Relaxed structures from a DFT study of a free-standing 1.41 nm thick (110) film of Nb (Im-3m); 6 atomic layers

They can include metastable forms, forms that only their symmetry keeps from distorting, and reference structures, such as a clean host or a free molecule. Many lattices were held, and may come from another functional.

A film (6 Nb atoms), relaxed in PBEsol:
6
Lattice="2.8751 0 0 -0.9584 2.7107 0 0 0 26.7" pbc="T T F"
Nb 0.958 1.355 7.722
Nb 0 0 9.918
Nb 0.958 1.355 12.218
Nb 0 0 14.482
Nb 0.958 1.355 16.782
Nb 0 0 18.978

A film (6 Nb atoms), relaxed in r2SCAN:
6
Lattice="2.8751 0 0 -0.9584 2.7107 0 0 0 26.7" pbc="T T F"
Nb 0.958 1.355 7.586
Nb 0 0 9.831
Nb 0.958 1.355 12.183
Nb 0 0 14.517
Nb 0.958 1.355 16.869
Nb 0 0 19.114
